Relaxed crystal structures

ThSiO4 (I41/amd), relaxed in r2SCAN:
{"group": "I4_1/amd", "origin": 2, "cell": {"a": 7.151, "c": 6.328}, "sites": [["Th", "4a", 0, 0.75, 0.125], ["Si", "4b", 0, 0.25, 0.375], ["O", "16h", 0, 0.0738, 0.2099]]}

ThSiO4 (P21/c), relaxed in r2SCAN:
{"group": "P2_1/n", "cell": {"a": 6.796, "b": 6.983, "c": 6.511, "beta": 105.04}, "sites": [["Th", "4e", 0.2834, 0.1541, 0.0981], ["Si", "4e", 0.3022, 0.1622, 0.6119], ["O", "4e", 0.2515, 0.998, 0.4282], ["O", "4e", 0.3882, 0.3389, 0.4957], ["O", "4e", 0.4788, 0.1052, 0.8243], ["O", "4e", 0.12, 0.2139, 0.721]]}

Th2SiO6 (C2/c), relaxed in r2SCAN:
{"group": "C2/c", "cell": {"a": 13.56, "b": 4.391, "c": 8.169, "beta": 108.47}, "sites": [["Th", "8f", 0.1568, 0.4875, 0.0775], ["Si", "4e", 0, 0.0238, 0.25], ["O", "8f", 0.243, 0.955, 0.1231], ["O", "8f", 0.9981, 0.2581, 0.0922], ["O", "8f", 0.1037, 0.8168, 0.303]]}

ThHfSi2O8 (C2/c), relaxed in r2SCAN:
{"group": "C2/c", "cell": {"a": 12.292, "b": 13.742, "c": 9.182, "beta": 131.56}, "sites": [["Hf", "8f", 0.9391, 0.8773, 0.0035], ["Th", "8f", 0.9339, 0.3717, -0.0073], ["Si", "8f", 0.8238, 0.1171, 0.0131], ["Si", "8f", 0.7995, 0.6314, 0.9834], ["O", "8f", 0.9046, 0.0265, 0.0047], ["O", "8f", 0.9089, 0.2046, 0.0039], ["O", "8f", 0.8319, 0.1216, 0.198], ["O", "8f", 0.6482, 0.1238, 0.8322], ["O", "8f", 0.8906, 0.5408, 0.9944], ["O", "8f", 0.89, 0.7238, 0.9971], ["O", "8f", 0.7973, 0.6257, 0.1589], ["O", "8f", 0.6243, 0.6268, 0.8026]]}

GeSi3O8 (P-4), relaxed in r2SCAN:
{"group": "P-4", "cell": {"a": 8.782, "c": 8.821}, "sites": [["Ge", "1a", 0, 0, 0], ["Ge", "1b", 0, 0, 0.5], ["Ge", "1c", 0.5, 0.5, 0], ["Si", "1d", 0.5, 0.5, 0.5], ["Si", "4h", 0.7447, 0.0064, 0.2515], ["Si", "4h", 0.2485, 0.5062, 0.7465], ["O", "4h", 0.9487, 0.1548, 0.8906], ["O", "4h", 0.9354, 0.8506, 0.6102], ["O", "4h", 0.4602, 0.645, 0.3951], ["O", "4h", 0.4365, 0.3504, 0.1116], ["O", "4h", 0.6392, 0.1484, 0.2021], ["O", "4h", 0.1363, 0.6422, 0.6948]]}

ThSiO4 (I41/a), relaxed in r2SCAN:
{"group": "I4_1/a", "origin": 2, "cell": {"a": 5.002, "c": 11.558}, "sites": [["Th", "4b", 0, 0.25, 0.625], ["Si", "4a", 0, 0.25, 0.125], ["O", "16f", 0.1305, 0.0022, 0.1997]]}
